Relaxed point defects in AgAu6Sc7O14 (R-3)

Each is one defect in a periodic cell, named by the atoms that it adds and removes. Nearby atoms may have rearranged, and its site needn't be the most stable one. Unless it was free, the lattice is the bulk crystal's, which may come from another functional.

One interstitial Sc atom (Ag4Au24O56Sc29, charge +3), loosely relaxed in r2SCAN:
113
Lattice="0 9.8647 6.1119 8.5431 -4.9323 6.1119 8.5431 4.9323 -6.1119" pbc="T T T"
O 8.544 4.929 -3.977
Sc 12.809 2.468 -2.999
Sc 9.754 3.543 -2.984
Sc 6.735 4.583 -3.032
Sc 9.143 6.686 -3.038
O 4.862 4.18 -2.055
O 9.776 8.486 -2.056
O 10.973 2.096 -2.017
O 7.905 3.131 -2.024
O 10.392 5.315 -2.014
O 7.316 6.363 -2.015
Ag 4.807 6.777 -0.077
Ag 8.524 0.009 -0.004
Ag 17.031 0.001 0.028
Au 5.512 1.059 0.017
Au 14.062 1.058 0.025
Au 2.428 2.119 0.008
Au 10.964 2.091 0.012
Au 7.926 3.132 0.011
Au 4.881 4.061 -0.018
Au 13.422 4.26 0.01
Au 10.398 5.309 0.013
Au 7.499 6.322 0.009
Ag 12.796 7.415 0.001
Au 9.783 8.479 -0.019
Au 6.601 9.469 0.034
Au 9.116 11.658 0.021
O 11.577 -1.034 2.044
O 5.513 1.028 2.046
O 2.414 2.105 2.034
O 10.97 2.104 2.045
O 7.923 3.17 2.047
O 4.89 4.24 2.01
O 13.426 4.257 2.044
O 10.365 5.303 2.046
O 7.331 6.342 2.037
O 9.768 8.46 2.017
O 9.157 11.668 2.043
O 6.099 12.699 2.016
O 3.04 -1.066 2.105
O 8.541 -0.013 2.113
O 14.043 1.052 2.071
O 16.47 3.18 2.055
O 1.858 5.387 2.101
O 12.822 7.427 2.112
O 4.18 7.498 2.11
O 6.592 9.476 2.079
O 12.212 10.578 2.071
Sc 9.136 1.746 3.032
Sc 3.053 3.846 3.013
Sc 11.59 3.875 3.01
Sc 8.545 4.942 3.049
Sc 5.512 5.968 3.038
Sc 10.989 7.068 3.029
Sc 7.96 8.117 3.034
Sc 7.336 11.272 3.005
Sc 9.749 -1.372 3.083
Sc 6.724 -0.36 3.098
Sc 3.671 0.714 3.071
Sc 12.201 0.734 3.077
Sc 6.084 2.803 3.052
Sc 14.621 2.835 3.054
Sc 17.068 4.92 3.054
Sc 14.027 6.012 3.052
Sc 13.406 9.169 3.097
Sc 10.353 10.233 3.051
Sc 2.423 6.966 3.402
Sc 4.956 9.166 3.397
O 4.263 2.481 4.002
O 9.739 3.527 4.041
O 8.514 9.868 3.989
O 11.029 -2.78 4.083
O 7.942 -1.803 4.091
O 4.88 -0.692 4.092
O 10.391 0.383 4.126
O 7.304 1.425 4.088
O 12.777 2.515 4.057
O 6.69 4.593 4.055
O 15.241 4.584 4.103
O 3.726 5.579 4.113
O 12.195 5.653 4.051
O 0.528 6.714 4.096
O 9.151 6.705 4.084
O 6.148 7.686 4.115
O 14.701 7.772 4.064
O 11.56 8.834 4.091
O 14.06 10.927 4.094
O 5.49 11 4.085
O 3.025 8.832 4.166
Au 9.299 3.444 6.04
Au 12.321 6.078 6.047
Au 7.943 -1.782 6.127
Au 7.269 1.375 6.114
Au 6.633 4.603 6.093
Au 9.179 6.693 6.131
Au 14.71 7.795 6.097
Au 11.552 8.885 6.122
Au 10.432 0.457 6.167
Au 3.692 5.605 6.155
Au 6.134 7.736 6.154
Au 3.021 8.819 6.202
Sc 11.687 3.765 7.039
O 7.318 1.399 8.145
O 9.946 3.533 8.123
O 6.68 4.578 8.125
O 12.163 5.467 8.128
O 9.202 6.684 8.179
O 6.093 7.76 8.18
Sc 7.91 3.182 9.109
Sc 7.314 6.34 9.133
Sc 12.818 7.429 9.105
Sc 10.312 5.352 9.397
O 8.5 4.898 10.13

One interstitial Sc atom (Ag4Au24O56Sc29, charge +2, atomic moments summing to 0.8 μB), relaxed in r2SCAN:
113
Lattice="0 9.8647 6.1119 8.5431 -4.9323 6.1119 8.5431 4.9323 -6.1119" pbc="T T T"
O 8.554 4.921 -3.973
Sc 8.535 9.858 -3.052
Sc 12.82 2.471 -3.003
Sc 9.756 3.541 -2.959
Sc 6.735 4.574 -3.043
Sc 9.149 6.687 -3.046
O 4.871 4.167 -2.074
O 9.785 8.481 -2.052
O 10.983 2.091 -2.022
O 7.901 3.131 -2.013
O 10.394 5.323 -2.014
O 7.321 6.354 -2.025
Ag 4.794 6.906 -0.062
Ag 8.554 0.017 -0.002
Ag 16.996 -0.021 0.038
Au 5.505 1.066 -0.014
Au 14.063 1.056 0.024
Au 2.446 2.143 0.019
Au 10.98 2.076 0.001
Au 7.923 3.133 0.023
Au 4.876 4.117 -0.039
Au 13.448 4.265 -0.009
Au 10.405 5.332 0.007
Au 7.476 6.321 0.003
Ag 12.797 7.422 0.008
Au 9.792 8.471 -0.013
Au 6.661 9.47 0.019
Au 9.1 11.659 0.034
O 11.579 -1.042 2.043
O 5.501 1.048 2.021
O 2.423 2.113 2.04
O 10.993 2.066 2.023
O 16.492 3.174 2.044
O 4.881 4.248 1.988
O 13.469 4.268 2.02
O 10.382 5.342 2.029
O 7.353 6.344 2.032
O 9.777 8.454 2.026
O 6.107 12.684 2.003
O 3.036 -1.057 2.145
O 8.57 0.003 2.11
O 14.056 1.038 2.061
O 7.924 3.172 2.058
O 1.863 5.424 2.137
O 12.833 7.432 2.123
O 4.111 7.498 2.066
O 6.649 9.481 2.059
O 12.219 10.577 2.077
O 9.161 11.675 2.056
Sc 6.734 -0.348 3.039
Sc 6.086 2.817 3.04
Sc 14.633 2.831 3.037
Sc 3.056 3.867 3.012
Sc 11.611 3.87 2.951
Sc 5.505 5.983 2.991
Sc 11.007 7.068 3.049
Sc 10.361 10.231 3.037
Sc 7.339 11.264 3.024
Sc 9.757 -1.372 3.082
Sc 3.679 0.727 3.086
Sc 12.213 0.728 3.085
Sc 9.164 1.772 3.073
Sc 8.578 4.931 3.074
Sc 14.045 6.018 3.075
Sc 7.97 8.108 3.058
Sc 13.422 9.164 3.133
Sc 4.939 9.159 3.256
Sc 2.417 6.999 3.529
O 9.852 3.55 3.937
O 4.27 2.495 4.003
O 12.806 2.505 4.018
O 6.665 4.619 4.037
O 14.734 7.775 4.044
O 8.53 9.867 3.998
O 5.478 10.974 4.047
O 11.055 -2.748 4.101
O 7.939 -1.783 4.079
O 4.903 -0.685 4.074
O 10.402 0.39 4.144
O 7.282 1.408 4.068
O 15.253 4.563 4.094
O 3.759 5.57 4.121
O 12.218 5.649 4.053
O 0.488 6.699 4.119
O 9.162 6.699 4.105
O 6.126 7.704 4.075
O 11.561 8.837 4.096
O 14.058 10.946 4.101
O 3.127 8.857 4.25
Au 8.931 3.39 5.956
Au 7.955 -1.78 6.116
Au 7.21 1.279 6.105
Au 6.531 4.682 6.086
Au 12.31 5.906 6.055
Au 6.131 7.755 6.121
Au 14.704 7.77 6.077
Au 11.556 8.846 6.124
Au 10.432 0.529 6.195
Au 3.702 5.604 6.161
Au 9.194 6.639 6.161
Au 3.072 8.836 6.257
Sc 11.356 3.66 7.049
O 7.306 1.357 8.143
O 6.638 4.616 8.128
O 12.103 5.439 8.107
O 9.222 6.659 8.218
O 6.097 7.76 8.154
O 9.999 3.533 8.432
Sc 7.953 3.193 8.981
Sc 7.321 6.344 9.14
Sc 12.814 7.411 9.073
Sc 10.313 5.332 9.515
O 8.455 4.902 10.152

One interstitial Au atom (Ag4Au25O56Sc28, charge +1), loosely relaxed in r2SCAN:
113
Lattice="0 9.8647 6.1119 8.5431 -4.9323 6.1119 8.5431 4.9323 -6.1119" pbc="T T T"
O 8.542 4.918 -3.939
Sc 6.706 4.538 -3.115
Sc 9.73 3.502 -2.996
Sc 9.123 6.664 -2.94
O 10.964 2.063 -2.054
O 4.88 4.213 -2.063
O 7.876 3.104 -2.049
O 10.419 5.275 -2.03
O 7.254 6.313 -2.037
O 9.755 8.46 -2.038
Au 5.516 0.997 -0.019
Au 13.933 1.083 -0.034
Au 10.937 2.06 -0.017
Au 2.749 2.437 -0.026
Au 7.906 3.109 -0.01
Au 13.388 4.2 -0.039
Au 4.941 4.289 -0.022
Au 10.378 5.269 0.006
Au 7.272 6.315 0.002
Ag 12.782 7.362 -0.022
Au 9.76 8.431 -0.004
Au 6.678 9.433 -0.036
Au 9.126 11.631 -0.016
Ag 0.981 0.615 0.303
O 3.016 -1.095 2.03
O 11.564 -1.091 2.037
O 5.508 1.007 2.016
O 14.013 1.007 1.997
O 2.437 2.134 2.026
O 10.925 2.054 2.017
O 7.923 3.138 2.03
O 16.483 3.111 2.046
O 4.882 4.247 2.019
O 13.385 4.175 1.993
O 1.81 5.274 2.043
O 10.338 5.253 2.038
O 7.29 6.299 2.039
O 9.758 8.398 2.026
O 6.668 9.459 2.003
O 12.178 10.523 2.036
O 9.132 11.637 2.021
O 6.03 12.596 2.026
O 8.514 -0.038 2.109
O 4.245 7.363 2.105
O 12.752 7.351 2.082
Sc 3.667 0.699 3.011
Sc 12.184 0.679 3.036
Sc 6.074 2.796 3.019
Sc 14.603 2.774 3.021
Sc 11.56 3.81 3.019
Sc 3.051 3.851 3.049
Sc 17.061 4.896 3.04
Sc 13.974 5.929 2.996
Sc 7.92 8.075 3.024
Sc 4.856 9.112 3.049
Sc 10.327 10.183 3.02
Sc 7.305 11.214 3.033
Sc 12.784 12.3 3.03
Sc 9.732 -1.419 3.059
Sc 6.705 -0.386 3.082
Sc 9.115 1.716 3.06
Sc 8.516 4.896 3.052
Sc 5.469 5.979 3.081
Sc 2.432 7.016 3.073
Sc 10.958 6.998 3.075
Sc 13.358 9.093 3.059
Sc 4.247 12.301 3.072
O 4.845 -0.732 4.042
O 4.269 2.442 3.985
O 12.787 2.428 3.986
O 15.222 4.524 4.035
O 8.515 9.828 3.984
O 13.991 10.901 4.038
O 10.988 -2.82 4.061
O 7.903 -1.836 4.084
O 10.37 0.335 4.082
O 7.276 1.398 4.07
O 9.742 3.488 4.061
O 6.691 4.538 4.07
O 12.159 5.546 4.065
O 3.637 5.598 4.085
O 0.564 6.669 4.054
O 9.11 6.66 4.063
O 14.521 7.612 4.066
O 6.108 7.739 4.072
O 3.019 8.798 4.075
O 11.529 8.786 4.076
O 5.475 10.877 4.058
Au 16.034 9.157 5.685
Au 7.924 -1.829 6.12
Au 10.356 0.374 6.118
Au 7.277 1.382 6.101
Ag 12.79 2.425 6.102
Au 9.76 3.484 6.098
Au 6.665 4.522 6.11
Au 12.127 5.528 6.102
Au 3.64 5.578 6.116
Au 9.123 6.687 6.098
Au 14.277 7.369 6.126
Au 6.106 7.733 6.106
Au 3.102 8.72 6.105
Au 11.521 8.796 6.113
Ag 8.514 9.831 6.103
O 7.29 1.362 8.137
O 9.752 3.476 8.137
O 12.183 5.596 8.14
O 9.14 6.694 8.134
O 6.081 7.735 8.142
O 6.643 4.513 8.157
Sc 7.908 3.124 9.106
Sc 10.355 5.267 9.134
Sc 7.292 6.308 9.106
O 8.554 4.933 10.069

O in place of one Ag atom (Ag3Au24O57Sc28, charge -1), loosely relaxed in r2SCAN:
112
Lattice="0 9.8647 6.1119 8.5431 -4.9323 6.1119 8.5431 4.9323 -6.1119" pbc="T T T"
O 8.633 4.956 -4.074
Sc 6.713 4.574 -3.597
Sc 9.719 3.577 -3.085
Sc 9.122 6.645 -3.092
Sc 4.282 2.454 -3.02
O 4.978 4.254 -2.178
O 10.992 2.118 -2.064
O 7.897 3.189 -2.105
O 7.295 6.329 -2.097
O 9.79 8.464 -2.063
O 10.42 5.308 -2.03
Au 7.922 3.18 -0.063
Au 4.952 4.269 -0.109
Au 7.295 6.34 -0.056
Au 5.513 1.023 0.023
Au 13.972 1.427 0.005
Au 2.45 2.117 -0.005
Au 10.959 2.113 -0.024
Au 13.439 4.244 -0.004
Au 10.414 5.315 0.002
Ag 4.235 7.392 0.035
Au 9.81 8.443 -0.024
Au 6.714 9.525 0.016
Au 9.192 11.621 0.015
O 3.061 -1.039 2.039
O 5.53 1.034 2.049
O 13.965 1.296 2.025
O 2.443 2.113 2.022
O 10.963 2.118 2.022
O 7.957 3.178 1.999
O 4.907 4.263 1.963
O 13.439 4.268 2.036
O 1.85 5.311 2.047
O 10.384 5.312 2.042
O 7.324 6.325 2.004
O 9.808 8.43 2.019
O 9.15 11.627 2.049
O 6.102 12.421 2.041
O 11.601 -1.048 2.067
O 8.553 0.01 2.128
O 16.468 3.203 2.066
O 4.278 7.387 2.129
O 12.821 7.442 2.129
O 6.708 9.484 2.052
O 12.24 10.548 2.055
Sc 3.671 0.728 3.047
Sc 6.101 2.832 2.995
Sc 3.066 3.86 3.007
Sc 11.606 3.877 3.024
Sc 0.022 4.944 3.046
Sc 8.55 4.933 3.039
Sc 14.048 6.024 3.008
Sc 7.958 8.095 3.008
Sc 10.376 10.232 3.025
Sc 9.776 -1.386 3.083
Sc 6.742 -0.353 3.097
Sc 12.231 0.739 3.078
Sc 9.152 1.767 3.056
Sc 5.503 5.994 3.063
Sc 2.466 7.047 3.114
Sc 11.011 7.056 3.097
Sc 4.878 9.142 3.062
Sc 14.649 2.855 3.182
Sc 13.439 9.166 3.16
Sc 7.352 11.243 3.186
O 4.298 2.489 3.984
O 8.587 9.807 4.021
O 10.995 -2.816 4.076
O 7.951 -1.765 4.107
O 4.882 -0.695 4.071
O 10.405 0.39 4.086
O 7.31 1.458 4.074
O 12.779 2.51 4.055
O 9.77 3.542 4.062
O 6.726 4.568 4.065
O 15.277 4.645 4.092
O 3.686 5.593 4.081
O 12.218 5.618 4.079
O 0.624 6.694 4.088
O 9.149 6.684 4.065
O 6.15 7.744 4.075
O 14.682 7.711 4.106
O 3.049 8.823 4.091
O 11.572 8.833 4.109
O 5.478 10.883 4.111
O 14.031 11.002 4.084
Au 7.963 -1.736 6.143
Au 10.406 0.379 6.122
Au 7.31 1.447 6.112
Ag 4.293 2.509 6.111
Au 9.792 3.519 6.11
Au 6.689 4.564 6.123
Au 3.69 5.603 6.123
Au 12.208 5.604 6.121
Au 9.149 6.718 6.113
Au 14.712 7.382 6.135
Au 6.15 7.762 6.118
Au 3.054 8.818 6.121
Au 11.545 8.821 6.145
Ag 8.568 9.831 6.13
O 14.714 9.399 6.531
O 7.345 1.429 8.148
O 9.808 3.49 8.151
O 6.663 4.57 8.176
O 12.208 5.624 8.162
O 9.169 6.748 8.153
O 6.135 7.774 8.158
Sc 4.275 7.418 9.116
Sc 7.971 3.222 9.217
Sc 10.334 5.282 9.198
Sc 7.362 6.317 9.215
O 8.556 4.942 10.095

O in place of one Ag atom (Ag3Au24O57Sc28, charge -3), loosely relaxed in r2SCAN:
112
Lattice="0 9.8647 6.1119 8.5431 -4.9323 6.1119 8.5431 4.9323 -6.1119" pbc="T T T"
O 8.56 4.909 -3.961
Sc 9.745 3.545 -3.084
Sc 6.768 4.577 -3.107
Sc 9.143 6.636 -3.115
Sc 4.276 2.457 -3.037
O 10.956 2.096 -2.085
O 9.802 8.437 -2.06
O 7.921 3.102 -2.044
O 4.892 4.217 -2.045
O 10.432 5.29 -2.038
O 7.314 6.348 -2.018
Au 5.53 1.044 -0.015
Au 2.448 2.087 -0.029
Au 10.959 2.091 -0.037
Au 7.946 3.138 -0.006
Au 4.897 4.245 -0.008
Au 13.442 4.234 -0.019
Au 10.407 5.294 -0.004
Au 7.306 6.334 0.015
Ag 4.241 7.347 0.013
Au 9.797 8.409 -0.022
Au 6.7 9.477 -0.001
Au 9.153 11.615 -0.036
Au 13.752 0.987 0.064
O 3.05 -1.058 2.028
O 11.627 -1.082 2.042
O 8.575 0.046 2.043
O 5.523 1.059 2.018
O 2.445 2.089 2.011
O 10.955 2.12 2.02
O 7.947 3.185 2.04
O 13.448 4.245 2.025
O 4.92 4.256 2.037
O 1.877 5.281 2.043
O 10.361 5.293 2.039
O 9.769 8.402 2.023
O 6.693 9.461 2.037
O 12.167 10.541 1.995
O 9.152 11.635 1.995
O 6.097 12.676 2.03
O 14.05 1.051 2.099
O 16.482 3.171 2.108
O 7.322 6.325 2.06
O 4.31 7.372 2.137
O 12.79 7.354 2.11
Sc 9.765 -1.406 3.012
Sc 6.759 -0.383 3.011
Sc 3.69 0.695 3.036
Sc 12.231 0.709 3.012
Sc 3.064 3.837 3.019
Sc 11.612 3.858 3
Sc 13.422 9.145 3.024
Sc 10.36 10.216 3.023
Sc 7.332 11.257 2.988
Sc 9.156 1.742 3.07
Sc 6.109 2.814 3.054
Sc 14.643 2.812 3.077
Sc 8.549 4.925 3.072
Sc 5.508 5.99 3.107
Sc 14.045 6.004 3.084
Sc 2.468 7.025 3.102
Sc 10.995 7.031 3.096
Sc 7.946 8.096 3.062
Sc 4.885 9.127 3.101
O 4.288 2.455 3.992
O 12.801 2.483 4.004
O 9.784 3.534 4.044
O 0.623 6.648 4.049
O 8.536 9.859 3.97
O 11.001 -2.84 4.05
O 8.043 -1.533 4.101
O 4.891 -0.707 4.051
O 10.424 0.384 4.053
O 7.316 1.44 4.057
O 6.735 4.563 4.107
O 15.262 4.577 4.079
O 3.682 5.572 4.07
O 12.197 5.589 4.081
O 9.138 6.682 4.101
O 6.152 7.738 4.142
O 14.665 7.749 4.073
O 3.071 8.797 4.078
O 11.531 8.802 4.055
O 5.528 10.91 4.06
O 13.777 10.854 4.085
O 7.408 -3.635 5.635
Au 10.416 0.366 6.1
Au 7.305 1.403 6.106
Ag 4.302 2.431 6.109
Au 9.825 3.473 6.073
Au 3.653 5.58 6.092
Au 12.232 5.589 6.121
Au 14.661 7.748 6.103
Au 3.053 8.801 6.108
Au 11.572 8.802 6.102
Ag 8.569 9.894 6.067
Au 8.07 -1.509 6.184
Au 6.711 4.564 6.173
Au 9.141 6.704 6.166
Au 6.171 7.711 6.207
O 9.858 3.423 8.089
O 7.3 1.377 8.155
O 6.676 4.549 8.208
O 12.274 5.607 8.155
O 9.173 6.723 8.2
O 6.142 7.711 8.25
Sc 8.559 -0.015 9.121
Sc 7.97 3.195 9.123
Sc 10.342 5.261 9.106
Sc 4.29 7.37 9.122
Sc 7.378 6.275 9.875
O 8.723 4.734 10.073

O in place of one Ag atom (Ag3Au24O57Sc28, charge -2, atomic moments summing to 0.9 μB), relaxed in r2SCAN:
112
Lattice="0 9.8647 6.1119 8.5431 -4.9323 6.1119 8.5431 4.9323 -6.1119" pbc="T T T"
O 8.559 4.913 -3.975
Sc 9.743 3.547 -3.087
Sc 6.773 4.57 -3.105
Sc 9.148 6.637 -3.106
O 10.969 2.095 -2.067
O 9.806 8.432 -2.05
O 7.927 3.102 -2.04
O 4.905 4.207 -2.037
O 10.434 5.287 -2.038
O 7.301 6.361 -2.041
O 15.713 1.559 -0.502
Au 13.734 0.869 0.013
Au 5.532 1.04 -0.013
Au 2.463 2.102 -0.029
Au 10.96 2.096 -0.023
Au 7.947 3.141 -0.001
Au 4.905 4.243 -0.001
Au 13.433 4.25 -0.031
Au 10.402 5.293 -0.001
Au 7.298 6.345 0.003
Ag 4.268 7.372 0.008
Ag 12.822 7.358 -0.013
Au 9.795 8.415 -0.011
Au 6.694 9.473 -0.004
Au 9.155 11.625 -0.018
O 3.057 -1.071 2.033
O 11.648 -1.065 2.033
O 8.572 0.049 2.048
O 5.535 1.046 2.022
O 2.449 2.086 2.009
O 10.976 2.097 2.024
O 7.955 3.172 2.046
O 13.446 4.246 2.008
O 4.923 4.252 2.04
O 1.86 5.283 2.048
O 10.364 5.28 2.043
O 9.776 8.397 2.032
O 6.691 9.457 2.035
O 12.162 10.541 1.996
O 9.161 11.629 2.013
O 6.106 12.666 2.026
O 14.035 1.016 2.053
O 16.519 3.19 2.072
O 7.324 6.315 2.055
O 12.79 7.331 2.097
O 4.31 7.372 2.135
Sc 9.786 -1.403 2.969
Sc 6.764 -0.377 3.024
Sc 3.691 0.692 3.033
Sc 14.655 2.803 3
Sc 3.067 3.838 3.013
Sc 11.619 3.852 3.005
Sc 13.418 9.12 2.969
Sc 10.359 10.205 3.04
Sc 7.334 11.249 2.996
Sc 12.243 0.705 3.074
Sc 9.165 1.741 3.081
Sc 6.111 2.81 3.055
Sc 0.02 4.921 3.069
Sc 8.553 4.918 3.076
Sc 5.508 5.987 3.113
Sc 14.05 5.991 3.084
Sc 2.468 7.031 3.085
Sc 10.995 7.017 3.102
Sc 7.946 8.088 3.056
Sc 4.88 9.127 3.101
Sc 4.285 12.314 3.067
O 11.006 -2.821 4.049
O 4.896 -0.717 4.045
O 4.29 2.451 3.986
O 12.835 2.482 3.993
O 8.536 9.848 3.976
O 8.078 -1.562 4.081
O 10.423 0.369 4.064
O 7.32 1.428 4.077
O 9.796 3.524 4.058
O 6.737 4.555 4.111
O 15.258 4.55 4.069
O 3.675 5.576 4.067
O 12.206 5.579 4.087
O 0.628 6.669 4.067
O 9.142 6.676 4.107
O 6.149 7.737 4.146
O 14.655 7.742 4.067
O 3.061 8.797 4.086
O 11.551 8.79 4.056
O 13.793 10.809 4.061
O 5.525 10.908 4.062
Au 8.151 -1.494 6.142
Au 10.419 0.38 6.11
Au 7.313 1.42 6.124
Au 9.818 3.492 6.095
Au 3.646 5.587 6.089
Au 12.224 5.587 6.128
Au 14.655 7.727 6.1
Au 3.057 8.799 6.114
Au 11.572 8.792 6.101
Ag 8.552 9.891 6.071
Au 6.718 4.58 6.173
Au 9.139 6.703 6.169
Au 6.175 7.707 6.214
O 9.831 3.457 8.121
O 7.323 1.383 8.166
O 6.702 4.583 8.211
O 12.246 5.606 8.165
O 9.139 6.707 8.209
O 6.17 7.677 8.271
Sc 4.281 7.365 9.127
Sc 7.967 3.211 9.171
Sc 10.328 5.268 9.164
Sc 7.342 6.308 9.722
O 8.658 4.806 10.131

O in place of one Sc atom (Ag4Au24O57Sc27, charge -3), loosely relaxed in r2SCAN:
112
Lattice="0 9.8647 6.1119 8.5431 -4.9323 6.1119 8.5431 4.9323 -6.1119" pbc="T T T"
O 8.563 4.938 -4.033
Sc 9.774 3.539 -3.061
Sc 6.732 4.586 -3.086
Sc 9.162 6.687 -3.066
Sc 4.283 2.461 -3.047
O 11 2.123 -2.068
O 7.944 3.187 -2.107
O 4.899 4.234 -2.066
O 10.391 5.292 -2.074
O 7.322 6.341 -2.112
O 9.766 8.454 -2.055
Au 7.929 2.998 -0.095
Au 7.233 6.482 -0.098
Ag 0.049 0.007 0.001
Au 5.5 1.018 -0.015
Au 14.053 1.067 -0.008
Au 2.44 2.097 -0.009
Au 10.979 2.097 -0.029
Au 13.449 4.247 -0.019
Au 4.879 4.256 -0.031
Au 10.466 5.317 -0.038
Ag 12.781 7.353 0
Au 9.796 8.454 -0.017
Au 6.697 9.546 -0.007
Au 9.169 11.642 -0.005
O 7.125 6.729 1.848
O 7.896 2.716 1.851
O 10.623 5.345 1.942
O 3.058 -1.067 2.022
O 5.5 1.01 2.016
O 14.054 1.045 2.015
O 2.426 2.121 2.021
O 10.975 2.076 1.999
O 16.499 3.183 2.045
O 4.839 4.249 1.996
O 13.472 4.252 2.016
O 1.833 5.281 2.047
O 9.81 8.466 2.009
O 6.686 9.576 2.03
O 12.227 10.564 2.047
O 9.179 11.654 2.021
O 6.095 12.691 2.044
O 11.606 -1.074 2.053
O 8.564 -0.064 2.14
O 4.263 7.411 2.091
O 12.846 7.433 2.129
Sc 6.186 2.873 2.944
Sc 3.691 0.729 3.031
Sc 12.208 0.736 3.046
Sc 14.622 2.834 3.033
Sc 11.512 3.886 3.018
Sc 5.613 5.991 2.966
Sc 14.009 5.999 3.044
Sc 2.486 7.039 3.046
Sc 4.91 9.127 3.047
Sc 7.344 11.256 3.04
Sc 9.774 -1.392 3.082
Sc 6.748 -0.322 3.06
Sc 9.147 1.811 3.098
Sc 3.093 3.872 3.097
Sc 0.008 4.935 3.05
Sc 10.935 6.982 3.066
Sc 7.98 8.059 3.062
Sc 13.406 9.139 3.123
Sc 10.365 10.203 3.053
O 7.186 4.647 3.472
O 4.26 2.427 3.982
O 12.846 2.461 3.971
O 8.554 9.911 3.998
O 11.006 -2.847 4.068
O 7.937 -1.77 4.109
O 4.883 -0.71 4.053
O 10.433 0.317 4.089
O 7.283 1.441 4.106
O 15.266 4.584 4.058
O 12.222 5.605 4.092
O 3.618 5.651 4.074
O 0.626 6.68 4.075
O 6.124 7.747 4.099
O 14.672 7.737 4.107
O 3.047 8.828 4.065
O 11.597 8.855 4.093
O 5.501 10.923 4.061
O 14.033 10.957 4.078
O 9.964 3.323 4.159
O 9.249 6.959 4.168
O 6.043 4.458 4.409
Au 7.953 -1.766 6.132
Au 10.409 0.341 6.121
Au 7.298 1.44 6.133
Ag 12.808 2.496 6.085
Au 9.831 3.457 6.135
Au 3.629 5.641 6.111
Au 12.219 5.61 6.119
Au 9.173 6.789 6.145
Au 6.139 7.754 6.128
Au 14.664 7.756 6.13
Au 3.051 8.815 6.097
Au 11.595 8.826 6.126
Ag 8.564 9.844 6.126
Au 6.519 4.531 6.326
O 7.334 1.425 8.174
O 9.759 3.514 8.171
O 12.225 5.635 8.156
O 9.148 6.701 8.182
O 6.134 7.751 8.171
O 6.737 4.581 8.293
Sc 10.379 5.28 9.125
Sc 4.285 7.405 9.139
Sc 7.962 3.169 9.226
Sc 7.348 6.349 9.224
O 8.586 4.939 10.147

O in place of one Sc atom (Ag4Au24O57Sc27, charge -5), loosely relaxed in r2SCAN:
112
Lattice="0 9.8647 6.1119 8.5431 -4.9323 6.1119 8.5431 4.9323 -6.1119" pbc="T T T"
O 8.546 4.892 -4.059
Sc 9.733 3.449 -3.056
Sc 6.718 4.561 -3.1
Sc 9.144 6.64 -3.084
Sc 8.523 9.834 -3.053
O 7.892 3.178 -2.105
O 4.892 4.214 -2.06
O 10.356 5.252 -2.12
O 7.339 6.302 -2.111
O 9.741 8.409 -2.052
O 10.97 2.08 -2.023
Au 7.884 3.108 -0.066
Au 10.563 5.259 -0.104
Au 7.159 6.404 -0.096
Ag 8.352 0.171 0.043
Au 5.459 1.014 -0.033
Au 14.086 1.045 -0.037
Au 2.412 2.074 -0.024
Au 10.957 2.073 0.004
Au 4.853 4.221 -0.027
Au 13.47 4.189 -0.008
Ag 12.791 7.343 -0.03
Ag 4.25 7.385 0.028
Au 9.781 8.45 0.002
Au 6.669 9.49 -0.018
Au 9.151 11.603 0.001
O 10.949 5.229 1.812
O 6.834 6.595 1.824
O 7.841 2.896 1.919
O 3.04 -1.12 2.044
O 5.471 0.964 2.008
O 14.035 1.035 2.007
O 10.96 2.042 2.024
O 2.41 2.082 2.005
O 16.492 3.149 2.032
O 4.808 4.213 1.996
O 13.525 4.179 2.028
O 9.811 8.526 2.014
O 6.637 9.486 2.001
O 9.191 11.607 2.017
O 6.028 12.721 1.987
O 11.603 -1.077 2.088
O 8.519 -0.039 2.147
O 1.806 5.258 2.054
O 12.831 7.367 2.071
O 12.166 10.558 2.053
O 4.169 7.403 2.151
Sc 13.422 9.119 2.893
Sc 7.312 11.235 2.855
Sc 9.747 -1.405 3.038
Sc 3.663 0.672 3.02
Sc 6.126 2.85 2.979
Sc 13.96 5.981 3.022
Sc 6.713 -0.365 3.079
Sc 12.19 0.71 3.073
Sc 9.104 1.826 3.063
Sc 14.626 2.795 3.06
Sc 3.052 3.827 3.072
Sc 11.535 3.848 3.055
Sc 5.507 5.946 3.086
Sc 10.754 6.884 3.126
Sc 2.442 7.016 3.105
Sc 8.042 7.798 3.087
Sc 4.923 9.092 3.075
Sc 4.265 12.305 3.078
Sc 12.784 12.255 3.058
O 8.983 6.139 3.26
Sc 10.279 9.993 3.413
O 4.228 2.398 3.966
O 12.857 2.412 4.012
O 14.685 7.724 4.031
O 5.47 10.919 4.04
O 14.083 10.915 4.035
O 10.968 -2.857 4.056
O 7.929 -1.814 4.08
O 4.857 -0.745 4.059
O 10.39 0.287 4.087
O 7.259 1.401 4.089
O 6.384 4.451 4.137
O 15.256 4.559 4.057
O 3.571 5.575 4.099
O 12.208 5.572 4.116
O 0.57 6.658 4.074
O 6.109 7.712 4.124
O 3.014 8.815 4.099
O 8.356 10.161 4.068
O 9.952 3.259 4.171
O 11.932 8.943 4.161
O 9.642 8.142 4.476
Au 7.941 -1.808 6.112
Au 10.378 0.313 6.122
Au 7.287 1.396 6.116
Au 9.838 3.414 6.14
Au 6.619 4.518 6.1
Au 3.604 5.592 6.138
Au 12.2 5.586 6.136
Au 6.12 7.724 6.141
Au 14.663 7.746 6.061
Au 3.02 8.783 6.126
Ag 0.006 9.823 6.084
Au 9.335 7.25 6.223
Au 11.831 8.885 6.171
O 7.321 1.375 8.15
O 6.784 4.565 8.122
O 9.771 3.478 8.172
O 12.208 5.61 8.17
O 9.151 6.649 8.16
O 6.097 7.729 8.173
Sc 10.367 5.25 9.127
Sc 7.933 3.146 9.157
Sc 7.335 6.305 9.151
O 8.553 4.902 10.111
